Relaxed structures from a DFT study of these cases:
- (benzene)(1,3-cyclohexadiene)ruthenium adsorbed on a full inhibitor layer of aniline (bound by aniline → C6H6N* + ½ H2; 1.9 per nm²) on bare Ru(0001)
- the reaction Ru(C6H6)(chd) → C12H13Ru* + H* (by C-H scission; Ru(C6H6)(chd) = (benzene)(1,3-cyclohexadiene)ruthenium) at a full inhibitor layer of aniline (bound by aniline → C6H6N* + ½ H2; 1.9 per nm²) on bare Ru(0001)
- the reaction Ru(C6H6)(chd) → Ru(chd)* + C6H6* (Ru(C6H6)(chd) = (benzene)(1,3-cyclohexadiene)ruthenium) at a full inhibitor layer of aniline (bound by aniline → C6H6N* + ½ H2; 1.9 per nm²) on bare Ru(0001)
- the reaction [C6H6N]* + Ru(C6H6)(chd) → [C6H6N]Ru(C6H6)* + chd (Ru(C6H6)(chd) = (benzene)(1,3-cyclohexadiene)ruthenium) at a full inhibitor layer of aniline (bound by aniline → C6H6N* + ½ H2; 1.9 per nm²) on bare Ru(0001)
- (benzene)(1,3-cyclohexadiene)ruthenium adsorbed on a full inhibitor layer of aniline (bound by aniline → C6H6N* + ½ H2; 1.9 per nm²), less one molecule per cell, on bare Ru(0001)
- the reaction Ru(C6H6)(chd) → C12H13Ru* + H* (by C-H scission; Ru(C6H6)(chd) = (benzene)(1,3-cyclohexadiene)ruthenium) at a full inhibitor layer of aniline (bound by aniline → C6H6N* + ½ H2; 1.9 per nm²), less one molecule per cell, on bare Ru(0001)

They can include metastable forms and reference structures, such as a clean host or a free molecule. Learned potentials proposed many of the starting structures, and made any amorphous part.

A slab (C30H32N3Ru101), relaxed in r2SCAN+rVV10 with the first 50 atoms held:
166
Lattice="13.485 0 0 -6.7425 11.6784 0 0 0 27.5" pbc="T T F"
Ru 0 1.557 6
Ru 2.697 1.557 6
Ru 5.394 1.557 6
Ru 8.091 1.557 6
Ru 10.788 1.557 6
Ru -1.349 3.893 6
Ru 1.348 3.893 6
Ru 4.045 3.893 6
Ru 6.742 3.893 6
Ru 9.439 3.893 6
Ru -2.697 6.229 6
Ru 0 6.229 6
Ru 2.697 6.229 6
Ru 5.394 6.229 6
Ru 8.091 6.229 6
Ru -4.046 8.564 6
Ru -1.349 8.564 6
Ru 1.348 8.564 6
Ru 4.045 8.564 6
Ru 6.742 8.564 6
Ru -5.394 10.9 6
Ru -2.697 10.9 6
Ru 0 10.9 6
Ru 2.697 10.9 6
Ru 5.394 10.9 6
Ru 1.348 0.779 8.126
Ru 4.045 0.779 8.126
Ru 6.742 0.779 8.126
Ru 9.439 0.779 8.126
Ru 12.136 0.779 8.126
Ru 0 3.114 8.126
Ru 2.697 3.114 8.126
Ru 5.394 3.114 8.126
Ru 8.091 3.114 8.126
Ru 10.788 3.114 8.126
Ru -1.349 5.45 8.126
Ru 1.348 5.45 8.126
Ru 4.045 5.45 8.126
Ru 6.742 5.45 8.126
Ru 9.439 5.45 8.126
Ru -2.697 7.786 8.126
Ru 0 7.786 8.126
Ru 2.697 7.786 8.126
Ru 5.394 7.786 8.126
Ru 8.091 7.786 8.126
Ru -4.046 10.121 8.126
Ru -1.349 10.121 8.126
Ru 1.348 10.121 8.126
Ru 4.045 10.121 8.126
Ru 6.742 10.121 8.126
Ru 2.693 1.563 10.239
Ru 8.1 1.552 10.249
Ru -1.35 3.894 10.225
Ru 1.347 3.903 10.249
Ru 4.055 3.894 10.249
Ru 6.747 3.883 10.247
Ru 5.4 6.227 10.224
Ru -1.343 8.558 10.242
Ru 4.043 8.564 10.243
Ru 6.748 8.562 10.248
Ru -2.69 10.904 10.228
Ru 5.4 1.548 10.261
Ru -0.004 1.554 10.255
Ru 10.8 1.554 10.255
Ru 9.442 3.9 10.253
Ru -2.705 6.234 10.262
Ru 0.005 6.218 10.267
Ru 2.698 6.233 10.262
Ru 8.086 6.234 10.276
Ru -4.043 8.566 10.265
Ru 1.349 8.565 10.257
Ru -5.388 10.904 10.256
Ru -0.001 10.907 10.265
Ru 2.699 10.907 10.254
Ru 5.399 10.9 10.26
Ru 12.151 0.721 12.31
Ru 1.342 0.781 12.294
Ru 4.032 0.834 12.328
Ru 9.451 0.756 12.292
Ru 0.034 3.09 12.31
Ru 2.703 3.119 12.268
Ru 5.412 3.116 12.291
Ru 8.117 3.091 12.271
Ru 10.773 3.101 12.344
Ru 4.051 5.44 12.321
Ru 6.783 5.397 12.347
Ru -1.364 5.498 12.348
Ru 9.454 5.46 12.301
Ru -2.677 7.793 12.289
Ru 0.042 7.801 12.281
Ru 2.662 7.827 12.298
Ru 5.392 7.817 12.305
Ru -4.042 10.136 12.318
Ru 1.39 10.097 12.287
Ru 4.049 10.15 12.29
Ru 6.724 10.159 12.288
Ru 6.784 0.801 12.359
Ru 1.367 5.458 12.36
Ru 8.105 7.799 12.359
Ru -1.309 10.082 12.357
C 3 0.054 14.418
C -1.304 2.589 14.417
C -0.029 3.26 14.44
C -2.485 4.745 14.437
C 0.008 4.713 14.448
C 5.6 4.768 14.426
C 4.283 6.845 14.408
C 6.775 6.967 14.447
C 5.487 7.637 14.434
C -2.517 9.606 14.448
C 5.494 0.075 14.452
C 4.229 0.789 14.457
N 6.641 0.809 14.493
C 10.946 3.308 14.49
N 1.22 5.332 14.501
C 4.318 5.417 14.471
C -1.238 5.45 14.496
C 6.819 5.52 14.495
N 7.903 7.735 14.506
C -3.775 10.3 14.467
C -1.263 10.301 14.506
H 2.091 0.589 14.695
H 12.154 1.534 14.693
H 5.655 3.711 14.699
H 10.099 5.291 14.724
H 3.352 7.34 14.689
H -2.526 8.551 14.73
H 3.504 9.742 14.699
H 7.428 0.235 14.795
H 9.951 0.58 14.822
H 3.447 4.894 14.849
H 1.092 6.308 14.772
H 8.692 7.154 14.791
H 4.239 1.791 14.875
H 0.829 2.758 14.878
H 10.076 2.831 14.927
H 7.708 5.046 14.9
H -1.209 6.458 14.9
H 5.45 8.632 14.864
H -4.645 9.786 14.859
H -0.385 9.803 14.907
H 0.144 0.08 15.502
C 3.125 10.214 15.608
C 2.955 11.627 15.678
H 6.918 9.39 16.276
C 6.52 11.516 16.494
C 2.875 9.529 16.838
H 3.18 8.484 16.881
C 6.53 10.167 16.926
C 9.304 0.421 16.972
H -0.696 1.892 17.039
H 9.345 1.498 17.124
Ru 4.433 11.021 17.079
H 0.758 9.384 17.21
H 7.219 0.008 17.299
C 12.792 0.859 17.362
C 1.641 9.87 17.652
C 1.448 11.391 17.721
C 5.957 9.834 18.172
H 5.88 8.793 18.459
C 12.258 0.514 18.626
H 1.747 9.449 18.654
H 8.187 0.052 18.76
C 5.449 10.841 19.041
H 11.841 1.289 19.257
H 5.015 10.578 19.995

A slab (C30H32N3Ru101), relaxed in r2SCAN+rVV10 with the first 50 atoms held:
166
Lattice="13.485 0 0 -6.7425 11.6784 0 0 0 27.5" pbc="T T F"
Ru 0 1.557 6
Ru 2.697 1.557 6
Ru 5.394 1.557 6
Ru 8.091 1.557 6
Ru 10.788 1.557 6
Ru -1.349 3.893 6
Ru 1.348 3.893 6
Ru 4.045 3.893 6
Ru 6.742 3.893 6
Ru 9.439 3.893 6
Ru -2.697 6.229 6
Ru 0 6.229 6
Ru 2.697 6.229 6
Ru 5.394 6.229 6
Ru 8.091 6.229 6
Ru -4.046 8.564 6
Ru -1.349 8.564 6
Ru 1.348 8.564 6
Ru 4.045 8.564 6
Ru 6.742 8.564 6
Ru -5.394 10.9 6
Ru -2.697 10.9 6
Ru 0 10.9 6
Ru 2.697 10.9 6
Ru 5.394 10.9 6
Ru 1.348 0.779 8.126
Ru 4.045 0.779 8.126
Ru 6.742 0.779 8.126
Ru 9.439 0.779 8.126
Ru 12.136 0.779 8.126
Ru 0 3.114 8.126
Ru 2.697 3.114 8.126
Ru 5.394 3.114 8.126
Ru 8.091 3.114 8.126
Ru 10.788 3.114 8.126
Ru -1.349 5.45 8.126
Ru 1.348 5.45 8.126
Ru 4.045 5.45 8.126
Ru 6.742 5.45 8.126
Ru 9.439 5.45 8.126
Ru -2.697 7.786 8.126
Ru 0 7.786 8.126
Ru 2.697 7.786 8.126
Ru 5.394 7.786 8.126
Ru 8.091 7.786 8.126
Ru -4.046 10.121 8.126
Ru -1.349 10.121 8.126
Ru 1.348 10.121 8.126
Ru 4.045 10.121 8.126
Ru 6.742 10.121 8.126
Ru 2.692 1.562 10.239
Ru 8.099 1.551 10.25
Ru -1.351 3.894 10.225
Ru 1.346 3.903 10.249
Ru 4.054 3.893 10.25
Ru 6.746 3.882 10.248
Ru 5.399 6.226 10.224
Ru -1.345 8.558 10.242
Ru 4.042 8.564 10.243
Ru 6.747 8.562 10.25
Ru -2.692 10.902 10.229
Ru 5.399 1.547 10.261
Ru -0.005 1.554 10.254
Ru 10.799 1.554 10.255
Ru 9.441 3.899 10.254
Ru -2.706 6.232 10.263
Ru 0.005 6.218 10.267
Ru 2.697 6.232 10.261
Ru 8.085 6.233 10.276
Ru -4.044 8.567 10.265
Ru 1.348 8.565 10.258
Ru -5.388 10.903 10.255
Ru -0.002 10.906 10.265
Ru 2.699 10.906 10.255
Ru 5.398 10.9 10.26
Ru 12.149 0.723 12.31
Ru 1.342 0.782 12.294
Ru 4.031 0.832 12.326
Ru 9.45 0.754 12.292
Ru 0.032 3.091 12.305
Ru 2.702 3.118 12.269
Ru 5.411 3.115 12.293
Ru 8.115 3.09 12.272
Ru 10.774 3.1 12.342
Ru 4.05 5.44 12.319
Ru 6.782 5.397 12.347
Ru -1.364 5.498 12.343
Ru 9.452 5.459 12.302
Ru -2.678 7.792 12.29
Ru 0.041 7.802 12.282
Ru 2.661 7.826 12.298
Ru 5.391 7.816 12.303
Ru -4.042 10.136 12.316
Ru 1.391 10.098 12.288
Ru 4.049 10.148 12.29
Ru 6.723 10.158 12.288
Ru 6.783 0.799 12.358
Ru 1.364 5.457 12.36
Ru 8.103 7.798 12.359
Ru -1.31 10.081 12.356
C 2.999 0.05 14.419
C -1.317 2.583 14.413
C -0.041 3.253 14.436
C -2.494 4.74 14.443
C -0.001 4.705 14.445
C 5.597 4.759 14.427
C 4.275 6.831 14.414
C 6.765 6.962 14.446
C 5.476 7.626 14.434
C 5.493 0.074 14.451
C 4.227 0.786 14.457
N 6.638 0.809 14.492
C 10.937 3.305 14.492
N 1.212 5.324 14.499
C -1.246 5.444 14.494
C 4.314 5.405 14.473
C 6.814 5.514 14.496
N 7.891 7.734 14.503
C -2.516 9.603 14.451
C -3.774 10.296 14.466
C -1.264 10.299 14.505
H 2.09 0.583 14.697
H 12.141 1.528 14.689
H 5.656 3.702 14.699
H 10.092 5.287 14.731
H 3.343 7.323 14.696
H -2.525 8.549 14.732
H 3.476 9.734 14.72
H 7.427 0.236 14.794
H 9.969 0.579 14.807
H 3.442 4.876 14.841
H 1.084 6.299 14.773
H 8.682 7.158 14.793
H -4.648 9.78 14.848
H 4.236 1.788 14.873
H 0.817 2.748 14.871
H 10.061 2.825 14.915
H 7.705 5.042 14.899
H -1.215 6.454 14.894
H 5.434 8.624 14.859
H -0.383 9.802 14.901
H 0.15 0.101 15.481
C 3.116 10.228 15.625
C 2.969 11.643 15.675
H 6.916 9.403 16.225
C 6.534 11.528 16.474
H 3.155 8.52 16.927
C 2.864 9.568 16.868
C 6.54 10.174 16.889
C 9.339 0.465 16.963
H -0.681 1.898 17.041
H 9.404 1.544 17.098
Ru 4.449 11.035 17.07
H 7.252 0.1 17.334
H 0.748 9.471 17.259
C 12.811 0.861 17.355
C 1.644 9.944 17.687
C 1.483 11.469 17.74
C 5.971 9.829 18.133
H 5.886 8.785 18.407
C 12.288 0.505 18.621
H 1.75 9.532 18.694
H 8.25 0.142 18.775
C 5.478 10.83 19.019
H 11.879 1.274 19.264
H 5.045 10.557 19.971

A slab (C30H32N3Ru101), relaxed in r2SCAN+rVV10 with the first 50 atoms held:
166
Lattice="13.485 0 0 -6.7425 11.6784 0 0 0 27.5" pbc="T T F"
Ru 0 1.557 6
Ru 2.697 1.557 6
Ru 5.394 1.557 6
Ru 8.091 1.557 6
Ru 10.788 1.557 6
Ru -1.349 3.893 6
Ru 1.348 3.893 6
Ru 4.045 3.893 6
Ru 6.742 3.893 6
Ru 9.439 3.893 6
Ru -2.697 6.229 6
Ru 0 6.229 6
Ru 2.697 6.229 6
Ru 5.394 6.229 6
Ru 8.091 6.229 6
Ru -4.046 8.564 6
Ru -1.349 8.564 6
Ru 1.348 8.564 6
Ru 4.045 8.564 6
Ru 6.742 8.564 6
Ru -5.394 10.9 6
Ru -2.697 10.9 6
Ru 0 10.9 6
Ru 2.697 10.9 6
Ru 5.394 10.9 6
Ru 1.348 0.779 8.126
Ru 4.045 0.779 8.126
Ru 6.742 0.779 8.126
Ru 9.439 0.779 8.126
Ru 12.136 0.779 8.126
Ru 0 3.114 8.126
Ru 2.697 3.114 8.126
Ru 5.394 3.114 8.126
Ru 8.091 3.114 8.126
Ru 10.788 3.114 8.126
Ru -1.349 5.45 8.126
Ru 1.348 5.45 8.126
Ru 4.045 5.45 8.126
Ru 6.742 5.45 8.126
Ru 9.439 5.45 8.126
Ru -2.697 7.786 8.126
Ru 0 7.786 8.126
Ru 2.697 7.786 8.126
Ru 5.394 7.786 8.126
Ru 8.091 7.786 8.126
Ru -4.046 10.121 8.126
Ru -1.349 10.121 8.126
Ru 1.348 10.121 8.126
Ru 4.045 10.121 8.126
Ru 6.742 10.121 8.126
Ru 2.678 1.562 10.235
Ru 5.388 1.551 10.249
Ru 8.083 1.558 10.226
Ru -1.345 3.89 10.23
Ru 1.354 3.929 10.232
Ru 4.049 3.893 10.228
Ru 6.741 3.886 10.24
Ru 9.446 3.894 10.245
Ru 5.396 6.226 10.229
Ru -1.347 8.565 10.246
Ru 4.039 8.561 10.235
Ru 6.748 8.558 10.243
Ru -5.396 10.903 10.24
Ru -2.692 10.897 10.223
Ru -0.02 1.564 10.27
Ru 10.788 1.555 10.281
Ru -2.702 6.221 10.261
Ru 0.003 6.226 10.261
Ru 2.692 6.234 10.252
Ru 8.086 6.235 10.256
Ru -4.045 8.562 10.255
Ru 1.34 8.567 10.27
Ru -0.001 10.898 10.274
Ru 2.706 10.913 10.28
Ru 5.389 10.914 10.271
Ru 2.681 3.129 12.243
Ru 1.361 0.771 12.282
Ru 4.005 0.843 12.304
Ru 6.731 0.807 12.325
Ru 9.4 0.801 12.336
Ru 0.039 3.106 12.288
Ru 5.398 3.137 12.27
Ru 8.133 3.083 12.252
Ru -1.374 5.465 12.282
Ru 9.48 5.471 12.28
Ru -2.689 7.74 12.287
Ru 0 7.784 12.284
Ru 2.679 7.802 12.282
Ru 5.394 7.795 12.298
Ru 8.095 7.795 12.346
Ru -4.046 10.114 12.325
Ru -1.327 10.1 12.335
Ru 4.132 10.057 12.325
Ru 6.735 10.128 12.287
Ru 6.797 5.373 12.358
Ru 1.327 5.465 12.39
Ru 4.07 5.45 12.355
Ru 1.368 10.095 12.351
Ru 12.173 0.761 12.502
Ru 10.722 3.12 12.456
C -0.796 2.375 14.28
H 0.254 2.745 14.335
C 5.269 0.131 14.411
C 2.777 0.227 14.379
N 6.438 0.841 14.434
C 4.045 0.895 14.434
C -1.849 3.367 14.393
C 6.035 4.504 14.404
N 1.348 5.267 14.417
C 4.395 6.355 14.438
C 6.833 6.881 14.427
C 5.46 7.351 14.409
C -2.858 9.722 14.447
Ru 3.23 11.307 14.368
C 4.661 4.962 14.462
C 7.097 5.46 14.484
N 7.859 7.785 14.469
C -1.554 10.351 14.465
C -4.065 10.474 14.473
H -1.571 4.388 14.643
H -0.47 7.238 14.594
H 0.923 9.903 14.571
H 7.218 0.246 14.689
H 1.902 0.818 14.659
C 10.315 2.893 14.672
H 6.254 3.472 14.689
H 2.013 4.551 14.688
H -2.905 8.676 14.745
C 12.494 1.031 14.75
H 4.108 1.908 14.818
H 8.081 5.152 14.828
H 3.429 6.662 14.794
H 8.708 7.312 14.782
H -4.973 10.004 14.835
H 3.933 4.286 14.898
H 1.96 7.783 14.938
H 5.274 8.297 14.912
H -0.113 0.438 14.979
H 9.577 3.636 14.956
H -0.781 9.827 15.014
C 1.819 9.925 15.203
C 10.192 1.621 15.386
C -0.452 6.554 15.444
C 11.315 0.764 15.547
C 0.488 5.502 15.455
C 2.327 8.608 15.547
C 2.021 10.99 16.128
H 8.005 0.085 16.207
H 9.432 1.629 16.156
H 11.447 0.188 16.458
C -1.337 6.733 16.495
H -2.043 7.557 16.462
H 1.238 3.865 16.644
C 0.514 4.676 16.603
C 3.13 8.392 16.599
H 3.443 7.384 16.847
H 4.619 9.849 17.01
C 3.654 9.522 17.426
C 2.667 10.69 17.461
C -0.378 4.861 17.644
C -1.324 5.883 17.597
H 3.144 11.587 17.872
H 1.858 10.437 18.16
H -2.022 6.027 18.412
H 3.872 9.187 18.443
H -0.341 4.196 18.499

A slab (C18H18N3Ru100), relaxed in r2SCAN+rVV10 with the first 50 atoms held:
139
Lattice="13.485 0 0 -6.7425 11.6784 0 0 0 22.5" pbc="T T F"
Ru 0 1.557 6
Ru 2.697 1.557 6
Ru 5.394 1.557 6
Ru 8.091 1.557 6
Ru 10.788 1.557 6
Ru -1.349 3.893 6
Ru 1.348 3.893 6
Ru 4.045 3.893 6
Ru 6.742 3.893 6
Ru 9.439 3.893 6
Ru -2.697 6.229 6
Ru 0 6.229 6
Ru 2.697 6.229 6
Ru 5.394 6.229 6
Ru 8.091 6.229 6
Ru -4.046 8.564 6
Ru -1.349 8.564 6
Ru 1.348 8.564 6
Ru 4.045 8.564 6
Ru 6.742 8.564 6
Ru -5.394 10.9 6
Ru -2.697 10.9 6
Ru 0 10.9 6
Ru 2.697 10.9 6
Ru 5.394 10.9 6
Ru 1.348 0.779 8.126
Ru 4.045 0.779 8.126
Ru 6.742 0.779 8.126
Ru 9.439 0.779 8.126
Ru 12.136 0.779 8.126
Ru 0 3.114 8.126
Ru 2.697 3.114 8.126
Ru 5.394 3.114 8.126
Ru 8.091 3.114 8.126
Ru 10.788 3.114 8.126
Ru -1.349 5.45 8.126
Ru 1.348 5.45 8.126
Ru 4.045 5.45 8.126
Ru 6.742 5.45 8.126
Ru 9.439 5.45 8.126
Ru -2.697 7.786 8.126
Ru 0 7.786 8.126
Ru 2.697 7.786 8.126
Ru 5.394 7.786 8.126
Ru 8.091 7.786 8.126
Ru -4.046 10.121 8.126
Ru -1.349 10.121 8.126
Ru 1.348 10.121 8.126
Ru 4.045 10.121 8.126
Ru 6.742 10.121 8.126
Ru 2.69 1.561 10.241
Ru -1.35 3.893 10.234
Ru 1.344 3.903 10.25
Ru 4.046 3.896 10.238
Ru 6.746 3.858 10.208
Ru 8.111 6.246 10.221
Ru 5.369 6.256 10.218
Ru -4.036 8.579 10.249
Ru -1.339 8.559 10.242
Ru 4.046 8.565 10.235
Ru -2.693 10.9 10.227
Ru 8.096 1.547 10.265
Ru -0.005 1.551 10.256
Ru 5.397 1.555 10.257
Ru 10.795 1.56 10.264
Ru 9.452 3.909 10.278
Ru -2.7 6.219 10.272
Ru 0.004 6.22 10.269
Ru 2.692 6.236 10.262
Ru 1.351 8.574 10.256
Ru 6.731 8.576 10.253
Ru -5.391 10.907 10.252
Ru -0.003 10.908 10.268
Ru 2.702 10.912 10.261
Ru 5.392 10.901 10.264
Ru 6.755 5.437 12.2
Ru 9.456 0.75 12.299
Ru 12.145 0.726 12.318
Ru 1.342 0.762 12.292
Ru 4.034 0.817 12.317
Ru 0.039 3.075 12.319
Ru 2.713 3.117 12.269
Ru 8.094 3.094 12.288
Ru 10.779 3.105 12.349
Ru 5.398 3.166 12.325
Ru -1.353 5.489 12.339
Ru 4.044 5.476 12.346
Ru -2.657 7.803 12.284
Ru 0.05 7.802 12.281
Ru 2.676 7.826 12.29
Ru 8.104 7.773 12.299
Ru -4.058 10.123 12.329
Ru -1.311 10.077 12.345
Ru 1.4 10.119 12.298
Ru 4.058 10.113 12.31
Ru 6.714 10.139 12.295
Ru 6.773 0.797 12.377
Ru 1.366 5.465 12.359
Ru 9.379 5.542 12.363
Ru 5.44 7.79 12.377
N 8.325 6.585 14.046
C 7.022 6.013 14.248
C 6.879 4.591 14.296
C 4.144 0.673 14.448
C -1.121 2.488 14.412
C 5.59 3.926 14.41
C 0.052 4.691 14.448
C 5.838 6.889 14.376
C -2.549 9.485 14.424
C -3.816 11.587 14.429
N 6.571 0.719 14.513
C 11.084 3.133 14.508
C 0.101 3.239 14.45
H 7.779 3.995 14.501
C -2.437 4.559 14.521
C 4.425 4.793 14.493
C -1.24 5.347 14.504
N 1.23 5.372 14.496
C 4.548 6.207 14.486
C -3.818 10.158 14.479
C -1.309 10.209 14.491
C -1.318 11.66 14.45
H 2.005 0.418 14.714
H 12.412 1.428 14.674
H -2.527 8.426 14.694
H 7.351 0.119 14.783
H 10.128 5.039 14.833
H 1.058 6.344 14.756
H 4.12 1.664 14.886
H 10.251 2.577 14.924
H 1.002 2.788 14.854
H 3.486 4.387 14.857
H -1.266 6.348 14.925
H 3.712 6.783 14.87
H 8.752 6.99 14.879
H -4.684 9.639 14.876
H -0.426 9.719 14.89
H 5.596 2.986 14.957
H 5.97 7.796 14.968

A slab (C30H32N3Ru101), relaxed in r2SCAN+rVV10 with the first 50 atoms held:
166
Lattice="13.485 0 0 -6.7425 11.6784 0 0 0 27.5" pbc="T T F"
Ru 0 1.557 6
Ru 2.697 1.557 6
Ru 5.394 1.557 6
Ru 8.091 1.557 6
Ru 10.788 1.557 6
Ru -1.349 3.893 6
Ru 1.348 3.893 6
Ru 4.045 3.893 6
Ru 6.742 3.893 6
Ru 9.439 3.893 6
Ru -2.697 6.229 6
Ru 0 6.229 6
Ru 2.697 6.229 6
Ru 5.394 6.229 6
Ru 8.091 6.229 6
Ru -4.046 8.564 6
Ru -1.349 8.564 6
Ru 1.348 8.564 6
Ru 4.045 8.564 6
Ru 6.742 8.564 6
Ru -5.394 10.9 6
Ru -2.697 10.9 6
Ru 0 10.9 6
Ru 2.697 10.9 6
Ru 5.394 10.9 6
Ru 1.348 0.779 8.126
Ru 4.045 0.779 8.126
Ru 6.742 0.779 8.126
Ru 9.439 0.779 8.126
Ru 12.136 0.779 8.126
Ru 0 3.114 8.126
Ru 2.697 3.114 8.126
Ru 5.394 3.114 8.126
Ru 8.091 3.114 8.126
Ru 10.788 3.114 8.126
Ru -1.349 5.45 8.126
Ru 1.348 5.45 8.126
Ru 4.045 5.45 8.126
Ru 6.742 5.45 8.126
Ru 9.439 5.45 8.126
Ru -2.697 7.786 8.126
Ru 0 7.786 8.126
Ru 2.697 7.786 8.126
Ru 5.394 7.786 8.126
Ru 8.091 7.786 8.126
Ru -4.046 10.121 8.126
Ru -1.349 10.121 8.126
Ru 1.348 10.121 8.126
Ru 4.045 10.121 8.126
Ru 6.742 10.121 8.126
Ru 2.684 1.56 10.242
Ru 8.077 1.564 10.219
Ru 10.795 1.551 10.248
Ru -1.347 3.89 10.242
Ru 1.343 3.904 10.248
Ru 4.053 3.889 10.243
Ru 6.741 3.88 10.238
Ru 9.45 3.892 10.244
Ru 5.398 6.231 10.229
Ru -1.349 8.554 10.231
Ru 4.045 8.571 10.249
Ru -2.696 10.901 10.225
Ru 2.695 10.903 10.217
Ru 5.389 1.547 10.255
Ru -0.001 1.559 10.261
Ru -2.698 6.232 10.259
Ru 0.006 6.216 10.254
Ru 2.702 6.229 10.255
Ru 8.087 6.235 10.264
Ru -4.045 8.563 10.262
Ru 1.356 8.581 10.258
Ru 6.742 8.563 10.255
Ru -5.385 10.905 10.262
Ru 0 10.907 10.263
Ru 5.386 10.899 10.282
Ru 1.333 0.787 12.295
Ru 4.026 0.823 12.322
Ru 6.769 0.799 12.348
Ru 9.394 0.759 12.287
Ru 12.159 0.753 12.323
Ru 2.706 3.118 12.264
Ru 5.412 3.124 12.293
Ru 8.14 3.069 12.255
Ru 4.065 5.435 12.345
Ru 6.805 5.367 12.327
Ru 1.394 5.482 12.347
Ru 9.471 5.455 12.273
Ru 5.435 7.747 12.333
Ru -2.681 7.798 12.286
Ru 0.039 7.803 12.269
Ru 2.61 7.791 12.296
Ru -4.046 10.122 12.325
Ru -1.311 10.083 12.324
Ru 1.388 10.106 12.292
Ru 6.764 10.137 12.299
Ru 0.046 3.096 12.362
Ru 10.797 3.112 12.356
Ru -1.369 5.514 12.37
Ru 8.107 7.765 12.356
Ru 4.113 10.19 12.505
H 3.977 8.557 13.172
C 5.418 0.001 14.436
C 5.827 4.416 14.377
C -2.276 4.889 14.431
C 6.9 6.675 14.445
C 5.581 7.275 14.438
C -2.611 9.541 14.42
C -3.82 11.677 14.427
Ru 10.319 0.35 14.463
C 4.162 0.727 14.456
N 6.575 0.722 14.49
C -1.005 2.772 14.493
C 11.207 3.447 14.455
C 0.225 3.478 14.499
C 0.21 4.93 14.47
C 4.515 5.011 14.497
C 7.008 5.239 14.465
C -1.06 5.629 14.508
N 1.398 5.571 14.513
C 4.412 6.418 14.503
N 7.984 7.512 14.487
C -3.859 10.245 14.48
C -1.347 10.228 14.47
C 4.58 10.307 14.527
H 6.666 10.996 14.545
H 5.946 3.356 14.627
H 7.362 0.106 14.709
H 2.017 0.539 14.709
H 10.288 5.387 14.734
H 1.242 6.567 14.685
H 8.813 6.971 14.732
H -2.626 8.483 14.695
H 12.479 1.735 14.82
H 7.945 4.785 14.775
H 3.485 6.861 14.846
H 4.182 1.723 14.886
H 1.121 3.017 14.902
H 3.68 4.423 14.86
H -1.054 6.651 14.88
H 5.531 8.232 14.933
H -4.732 9.722 14.854
H -0.48 9.719 14.881
H 10.373 2.982 14.961
H 2.611 9.538 14.962
C 5.886 10.508 15.142
C 3.468 10.053 15.394
H 7.465 2.316 16.097
H 8.877 0.317 16.305
C 6.145 10.152 16.416
C 9.298 1.295 16.541
C 8.461 2.423 16.512
H 7.139 10.302 16.827
C 3.665 9.788 16.883
C 8.906 3.626 17.037
H 11.252 0.55 17.114
C 10.6 1.411 17.054
H 8.245 4.485 17.053
H 5.291 8.387 17.194
H 3.035 8.937 17.155
C 5.123 9.471 17.272
C 11.048 2.637 17.545
H 3.299 10.612 17.503
C 10.199 3.733 17.556
H -1.428 2.725 17.93
H 10.54 4.678 17.962
H 5.291 9.713 18.325
